Relaxed structures from a DFT study of a regular Al-O bond near the interface of orthorhombic Hf0.5Zr0.5O2(100) on amorphous Al2O3

They can include metastable forms and reference structures, such as a clean host or a free molecule. Learned potentials proposed many of the starting structures, and made any amorphous part.

A reaction's end (Al54H2Hf25O181Zr25), relaxed in HSE06:
287
Lattice="11.3069 0 0 0.0483 11.343 0 0 0 24.4208" pbc="T T T"
O 6.206 1.6 0.098
O 7.11 3.969 0.064
O 3.618 8.179 0.118
O 7.542 8.674 0.102
O 4.481 10.782 0.096
O 1.383 3.398 0.17
O 4.701 4.498 0.23
O 8.629 6.108 0.167
O 10.076 10.076 0.389
O 8.971 2.188 0.488
O 11.134 6.461 0.513
O 1.807 10.994 0.52
Zr 6.408 11.114 0.946
Zr 1.907 1.644 1.135
Zr 8.868 4.253 1.149
Zr 4.144 6.386 1.055
Zr 11.099 8.316 1.226
Hf 1.074 5.068 1.417
Hf 5.536 3.045 1.464
Hf 7.551 7.213 1.501
Hf 3.242 9.735 1.46
Hf 9.865 0.618 1.55
O 3.774 1.83 1.803
O 8.152 10.96 1.961
O 10.646 4.052 2.078
O 1.531 8.614 2.074
O 5.922 6.191 2.238
O 9.446 7.926 2.417
O 0.411 1.145 2.49
O 2.793 5.648 2.522
O 5.081 10.219 2.463
O 7.302 3.415 2.564
O 6.048 1.22 2.704
O 3.847 8.007 2.736
O 1.622 3.403 2.783
O 8.36 5.672 2.789
O 10.548 10.296 2.872
O 0.377 6.418 3.089
O 7.095 8.551 3.097
O 2.643 10.952 3.116
O 9.392 1.778 3.207
O 4.876 3.956 3.212
Zr 4.343 0.633 3.723
Zr 8.79 9.655 3.705
Zr 11.144 2.892 3.777
Zr 2.106 7.43 3.784
Zr 6.586 5.13 3.858
Hf 7.555 1.842 4.074
Hf 3.069 4.084 4.11
Hf 9.879 6.369 4.069
Hf 5.324 8.646 4.085
Hf 0.799 10.896 4.1
O 3.19 2.024 4.628
O 7.729 11.116 4.629
O 10.011 4.34 4.661
O 5.448 6.615 4.708
O 0.954 8.863 4.654
O 0.148 1.281 5.124
O 2.411 5.827 5.122
O 9.214 8.101 5.084
O 4.69 10.388 5.112
O 6.935 3.534 5.179
O 5.808 1.293 5.37
O 1.316 3.543 5.397
O 8.092 5.829 5.37
O 3.556 8.12 5.386
O 10.382 10.364 5.444
O 8.842 2.027 5.821
O 4.345 4.3 5.838
O 11.13 6.577 5.792
O 6.627 8.86 5.795
O 2.095 11.092 5.828
Zr 1.951 1.784 6.399
Zr 8.742 4.081 6.405
Zr 4.217 6.361 6.408
Zr 11.006 8.626 6.4
Zr 6.503 10.896 6.386
Hf 9.972 0.61 6.723
Hf 5.488 2.869 6.739
Hf 0.96 5.142 6.712
Hf 7.754 7.417 6.705
Hf 3.251 9.693 6.744
O 3.776 1.72 7.302
O 10.578 3.982 7.289
O 6.064 6.273 7.259
O 1.524 8.597 7.306
O 8.306 10.824 7.313
O 0.452 1.111 7.732
O 2.726 5.662 7.71
O 7.257 3.406 7.75
O 9.516 7.953 7.76
O 5.043 10.195 7.788
O 6.131 1.143 8.03
O 1.611 3.385 8.037
O 8.435 5.667 7.965
O 3.876 7.953 8.015
O 10.635 10.202 8.041
O 0.374 6.307 8.405
O 9.404 1.766 8.477
O 4.904 3.98 8.482
O 7.165 8.507 8.452
O 2.686 10.818 8.494
Zr 4.387 0.565 9.045
Zr 11.113 2.855 9.033
Zr 6.62 5.156 9.004
Zr 2.099 7.378 9.012
Zr 8.838 9.704 9.083
Hf 9.875 6.401 9.325
Hf 0.821 10.819 9.298
Hf 7.599 1.831 9.405
Hf 3.104 3.988 9.357
Hf 5.38 8.555 9.408
O 5.366 6.52 9.84
O 3.219 1.958 9.944
O 0.954 8.834 9.928
O 10.089 4.376 9.96
O 7.703 11.15 9.963
O 2.438 5.711 10.245
O 0.187 1.19 10.316
O 7.018 3.577 10.326
O 9.293 8.117 10.435
O 8.07 5.877 10.527
O 4.743 10.316 10.505
O 10.312 10.43 10.641
O 5.74 1.333 10.718
O 1.326 3.449 10.68
O 3.519 8.041 10.678
O 11.178 6.648 11.027
O 6.781 8.885 11.003
O 8.854 1.987 11.148
O 4.35 4.234 11.235
O 2.124 10.926 11.194
Zr 1.879 1.551 11.531
Zr 8.61 4.12 11.62
Zr 4.072 6.269 11.662
Zr 11.065 8.772 11.655
Zr 6.515 10.848 11.699
Hf 0.779 5.055 11.786
Hf 7.863 7.407 11.957
Hf 3.388 9.53 12.12
Hf 10.02 0.626 12.182
Hf 5.318 2.722 12.22
O 5.894 6.835 12.34
O 10.453 3.943 12.503
O 2.244 5.992 12.729
O 8.442 10.684 12.701
O 3.396 2.012 12.775
O 1.501 8.567 12.811
H 10.462 6.025 12.866
O 0.425 1.619 12.959
O 7.099 3.362 12.955
O 8.331 5.684 13.073
O 11.119 10.375 13.123
O 6.08 0.894 13.211
O 9.719 8.095 13.19
O 5.213 9.755 13.169
H 10.982 5.986 13.4
O 3.814 7.677 13.443
O 7.402 8.252 13.822
O 9.438 1.963 13.91
Al 10.98 2.98 13.927
O 1.326 3.941 13.889
Al 5.628 7.823 13.885
O 2.904 10.482 13.895
O 4.406 3.844 14.117
Al 2.122 7.18 14.118
Al 8.684 9.52 14.072
Al 2.863 2.979 14.17
Al 1.228 9.966 14.194
Al 7.935 2.739 14.358
Al 7.701 5.769 14.731
Al 6.412 0.337 14.841
O 5.952 6.101 14.8
O 0.381 6.51 14.878
Al 10.203 7.44 14.878
Al 4.211 9.961 15.035
Al 4.505 5.187 15.219
O 1.685 8.525 15.291
O 7.786 10.554 15.264
O 8.107 4.162 15.397
O 2.791 5.809 15.375
O 7.018 1.818 15.488
Al 0.993 4.948 15.486
O 5.279 8.54 15.495
O 10.042 9.132 15.455
O 2.304 2.235 15.568
O 10.8 3.886 15.574
O 0.814 11.039 15.642
O 8.902 6.636 15.75
O 5.076 11.34 15.807
Al 1.682 0.984 16.51
O 3.268 9.969 16.573
Al 11.063 10.036 16.612
Al 9.369 4.011 16.651
O 4.477 4.9 16.97
Al 6.139 8.171 17.002
Al 2.242 8.666 16.976
Al 8.251 10.314 16.955
Al 7.347 1.993 17.186
O 9.095 2.348 17.266
O 1.22 5.159 17.295
O 7.876 8.647 17.342
O 6.656 6.485 17.448
Al 2.955 5.657 17.511
O 9.84 10.944 17.462
Al 4.367 11.04 17.504
Al 8.557 6.893 17.699
O 7.331 0.304 17.758
O 2.822 0.705 17.842
O 0.492 1.417 17.765
O 3.097 7.384 17.783
O 0.734 9.187 17.819
O 6.474 3.237 17.883
Al 5.972 4.872 17.919
O 5.37 9.439 17.936
O 8.983 5.087 17.993
Al 10.132 1.24 18.198
O 10.35 7.144 18.264
Al 0.239 5.846 18.615
O 5.083 0.329 19.003
Al 1.667 1.1 19.179
O 3.137 5.358 19.334
Al 0.055 8.339 19.309
Al 6.906 0.111 19.473
O 1.227 7.004 19.5
Al 5.005 9.223 19.614
O 5.884 4.947 19.682
O 7.995 6.818 19.726
O 10.185 2.104 19.776
O 1.679 2.848 19.773
O 10.851 4.728 19.783
Al 3.067 7.249 19.779
O 3.228 9.205 19.842
O 5 7.488 19.881
Al 9.046 5.139 19.965
O 0.544 11.2 19.989
O 8.753 0.163 20.071
O 9.844 8.907 20.14
O 8.129 3.699 20.328
Al 3.055 3.89 20.267
O 6.801 1.64 20.37
O 4.454 2.848 20.35
Al 0.076 3.192 20.418
Al 6.319 6.47 20.351
O 6.403 10.033 20.367
O 2.784 0.543 20.5
Al 4.463 1.093 20.452
Al 6.282 3.39 20.491
Al 8.591 1.967 20.651
Al 2.064 10.247 20.749
Al 10.255 10.6 20.666
O 0.832 8.948 20.976
Al 8.917 7.706 21.152
O 9.325 5.999 21.571
O 3.042 7.18 21.818
O 5.003 0.31 21.979
O 2.504 4.302 21.953
O 7.746 8.719 22.037
O 0.203 2.758 22.128
O 6.427 6.265 22.088
Al 6.319 10.307 22.117
O 6.239 3.533 22.3
O 8.732 2.066 22.416
O 0.469 6.366 22.448
Al 0.273 8.124 22.413
O 2.788 10.102 22.421
O 10.3 10.566 22.419
O 5.302 8.9 22.57
Al 2.127 5.912 22.655
Al 3.599 8.56 22.812
Al 1.779 2.983 22.921
O 9.868 7.992 22.9
Al 3.638 0.147 23.111
Al 6.599 7.788 23.117
Al 10.062 6.005 23.297
O 2.72 1.603 23.392
Al 7.296 2.505 23.409
Al 10.179 2.473 23.429
Al 6.06 4.992 23.417
Al 8.845 9.583 23.411
O 7.423 10.868 23.407
O 10.037 4.228 23.785
O 0.811 8.942 23.841
Al 0.24 10.68 23.828
O 11.131 1.097 24.241
O 5.923 6.692 24.341
O 2.422 5.834 24.382

A reaction's end (Al54H2Hf25O181Zr25), relaxed in HSE06:
287
Lattice="11.3069 0 0 0.0483 11.343 0 0 0 24.4208" pbc="T T T"
O 6.198 1.591 0.096
O 7.107 3.958 0.053
O 3.608 8.167 0.124
O 7.528 8.666 0.1
O 4.475 10.77 0.093
O 1.371 3.379 0.18
O 4.696 4.489 0.234
O 8.623 6.095 0.166
O 10.072 10.055 0.39
O 8.973 2.176 0.492
O 11.129 6.445 0.512
O 1.803 10.978 0.517
Zr 6.41 11.107 0.941
Zr 1.917 1.627 1.139
Zr 8.868 4.241 1.149
Zr 4.146 6.379 1.058
Zr 11.107 8.296 1.228
Hf 1.077 5.06 1.423
Hf 9.871 0.609 1.549
Hf 5.543 3.043 1.466
Hf 7.556 7.207 1.499
Hf 3.248 9.73 1.465
O 3.783 1.829 1.804
O 8.154 10.958 1.954
O 10.649 4.05 2.075
O 1.541 8.611 2.071
O 5.931 6.184 2.233
O 9.453 7.923 2.417
O 0.42 1.144 2.489
O 2.802 5.647 2.524
O 5.092 10.222 2.462
O 7.314 3.417 2.558
O 6.06 1.225 2.708
O 3.862 8.009 2.736
O 1.63 3.408 2.791
O 8.371 5.672 2.793
O 10.554 10.3 2.877
O 0.388 6.428 3.082
O 7.107 8.554 3.09
O 2.655 10.963 3.108
O 9.407 1.781 3.203
O 4.891 3.959 3.21
Zr 4.356 0.643 3.723
Zr 8.796 9.658 3.7
Zr 11.155 2.896 3.776
Zr 2.121 7.437 3.786
Zr 6.6 5.137 3.861
Hf 7.574 1.852 4.072
Hf 3.085 4.096 4.112
Hf 9.894 6.38 4.069
Hf 5.34 8.662 4.084
Hf 0.811 10.906 4.1
O 3.213 2.038 4.628
O 0.977 8.877 4.648
O 7.756 11.13 4.627
O 10.04 4.354 4.66
O 5.477 6.634 4.697
O 0.174 1.297 5.125
O 2.436 5.84 5.119
O 9.241 8.117 5.083
O 4.715 10.405 5.114
O 6.965 3.546 5.174
O 5.837 1.307 5.376
O 1.343 3.558 5.409
O 8.127 5.843 5.374
O 3.584 8.137 5.378
O 10.415 10.383 5.454
O 8.878 2.048 5.815
O 4.381 4.322 5.823
O 11.159 6.594 5.792
O 6.66 8.88 5.787
O 2.124 11.112 5.821
Zr 1.977 1.801 6.403
Zr 8.781 4.096 6.402
Zr 4.264 6.38 6.404
Zr 11.039 8.643 6.403
Zr 6.544 10.915 6.387
Hf 10.013 0.636 6.727
Hf 5.521 2.896 6.735
Hf 0.994 5.166 6.715
Hf 7.796 7.44 6.705
Hf 3.288 9.718 6.734
O 6.117 6.289 7.238
O 3.807 1.752 7.299
O 10.61 4.015 7.297
O 1.565 8.62 7.293
O 8.344 10.86 7.316
O 0.491 1.135 7.734
O 7.294 3.431 7.737
O 2.765 5.69 7.696
O 9.559 7.973 7.759
O 5.082 10.231 7.788
O 6.169 1.181 8.042
O 8.482 5.696 7.982
O 3.934 7.98 7.992
O 10.674 10.228 8.043
O 1.637 3.421 8.054
O 0.42 6.328 8.424
O 7.216 8.562 8.434
O 9.444 1.801 8.475
O 4.94 4.021 8.466
O 2.727 10.841 8.487
Zr 4.418 0.618 9.042
Zr 6.686 5.164 8.997
Zr 2.158 7.412 8.998
Zr 11.141 2.902 9.052
Zr 8.886 9.733 9.079
Hf 9.932 6.402 9.347
Hf 0.864 10.841 9.301
Hf 7.651 1.874 9.408
Hf 3.135 4.033 9.354
Hf 5.431 8.628 9.378
O 5.478 6.583 9.793
O 3.238 2.002 9.938
O 0.99 8.844 9.918
O 10.085 4.38 9.971
O 7.768 11.199 9.979
O 2.514 5.774 10.22
O 0.212 1.221 10.304
O 7.127 3.621 10.31
O 9.349 8.135 10.419
O 4.799 10.38 10.491
O 8.129 5.908 10.57
O 3.613 8.102 10.635
O 10.36 10.441 10.641
O 5.78 1.391 10.726
O 1.353 3.523 10.735
O 6.823 8.93 11.005
O 11.21 6.639 11.108
O 8.937 2.048 11.168
O 4.48 4.25 11.166
O 2.158 10.98 11.171
Zr 1.887 1.617 11.513
Zr 4.252 6.302 11.552
Zr 11.102 8.749 11.648
Zr 8.68 4.182 11.665
Zr 6.553 10.904 11.695
Hf 0.919 5.161 11.947
Hf 7.932 7.449 11.963
Hf 3.438 9.595 12.078
Hf 10.055 0.642 12.153
Hf 5.319 2.752 12.249
O 5.997 6.843 12.352
O 10.519 4.191 12.639
O 2.688 5.76 12.698
O 1.607 8.563 12.694
O 8.475 10.737 12.702
O 3.402 2.022 12.768
O 0.406 1.682 12.932
O 7.099 3.439 12.96
O 11.145 10.335 13.112
O 6.144 0.963 13.215
O 8.356 5.744 13.156
O 9.711 8.076 13.16
O 5.23 9.887 13.184
O 3.891 7.776 13.375
H 0.674 6.42 13.49
O 7.406 8.328 13.804
O 9.432 2.017 13.874
Al 10.967 3.03 13.941
Al 2.256 7.117 13.854
Al 5.668 7.807 13.893
O 2.876 10.439 13.892
O 1.346 3.933 14.001
Al 8.657 9.594 14.072
Al 2.855 2.905 14.219
O 4.396 3.764 14.203
Al 1.223 9.89 14.165
Al 7.893 2.698 14.338
Al 7.561 5.656 14.733
Al 6.353 0.336 14.841
O 5.838 6.075 14.781
Al 9.844 7.375 14.849
Al 4.219 9.943 14.984
Al 4.37 5.184 15.204
O 1.58 8.321 15.202
O 2.662 5.859 15.306
O 7.738 10.577 15.27
O 8.06 4.102 15.412
O 9.898 9.087 15.444
O 6.98 1.803 15.496
O 2.293 2.031 15.527
Al 0.923 4.962 15.538
O 11.226 6.516 15.543
H 0.601 7.257 15.511
O 5.292 8.538 15.479
O 10.761 3.863 15.613
O 0.76 10.899 15.637
O 8.588 6.641 15.796
O 5.026 11.32 15.815
Al 1.619 0.849 16.503
O 3.209 9.884 16.484
Al 10.962 9.949 16.596
Al 9.315 3.966 16.67
Al 2.196 8.586 16.917
O 4.369 4.88 16.96
Al 6.075 8.142 17.016
Al 8.18 10.288 16.96
Al 7.286 1.975 17.194
O 9.038 2.31 17.295
O 1.224 5.073 17.351
O 7.791 8.638 17.396
O 6.529 6.464 17.504
O 9.783 10.894 17.462
Al 4.298 10.963 17.489
Al 2.907 5.619 17.622
O 0.44 1.356 17.746
Al 8.45 6.857 17.737
O 7.271 0.282 17.76
O 3.052 7.35 17.788
O 0.671 9.081 17.758
O 2.74 0.569 17.851
O 6.39 3.212 17.879
Al 5.871 4.84 17.925
O 5.267 9.396 17.934
O 8.912 5.053 17.997
Al 10.081 1.19 18.205
O 10.265 7.091 18.326
Al 0.181 5.809 18.614
O 5.02 0.282 18.998
Al 1.61 1.056 19.173
Al 11.311 8.294 19.305
O 3.118 5.342 19.401
Al 6.854 0.087 19.469
O 1.186 6.964 19.493
Al 4.955 9.207 19.626
O 5.824 4.913 19.693
O 7.936 6.792 19.728
O 10.158 2.065 19.781
O 1.644 2.816 19.76
O 10.804 4.686 19.78
Al 3.019 7.244 19.821
O 4.947 7.473 19.904
O 3.18 9.183 19.855
Al 9.005 5.112 19.961
O 0.497 11.152 19.973
O 8.715 0.141 20.058
O 9.803 8.889 20.14
O 8.087 3.671 20.323
Al 3.016 3.849 20.293
Al 6.263 6.442 20.348
Al 4.409 1.053 20.447
O 6.762 1.613 20.365
O 4.412 2.808 20.354
Al 0.043 3.159 20.417
O 6.369 10.003 20.36
O 2.726 0.521 20.509
Al 6.24 3.359 20.492
Al 8.555 1.942 20.645
Al 10.209 10.574 20.664
Al 2.017 10.221 20.755
O 0.798 8.909 20.968
Al 8.879 7.683 21.144
O 9.292 5.979 21.562
O 3 7.166 21.828
O 4.968 0.279 21.969
O 2.471 4.272 21.968
O 7.72 8.704 22.035
O 0.18 2.728 22.127
O 6.396 6.248 22.085
Al 6.295 10.284 22.113
O 6.205 3.515 22.298
O 8.706 2.047 22.412
O 0.443 6.336 22.448
Al 0.247 8.095 22.411
O 2.754 10.083 22.424
O 10.276 10.546 22.417
O 5.273 8.881 22.568
Al 2.1 5.886 22.666
Al 3.57 8.545 22.82
Al 1.747 2.955 22.933
O 9.843 7.969 22.894
Al 3.613 0.124 23.114
Al 6.576 7.774 23.114
Al 10.039 5.984 23.29
O 2.705 1.586 23.397
Al 7.27 2.496 23.397
Al 10.155 2.45 23.427
Al 6.044 4.979 23.416
Al 8.83 9.566 23.411
O 7.403 10.853 23.397
O 10.02 4.209 23.775
O 0.796 8.919 23.832
Al 0.228 10.659 23.825
O 11.12 1.075 24.233
O 5.918 6.68 24.341
O 2.417 5.822 24.386
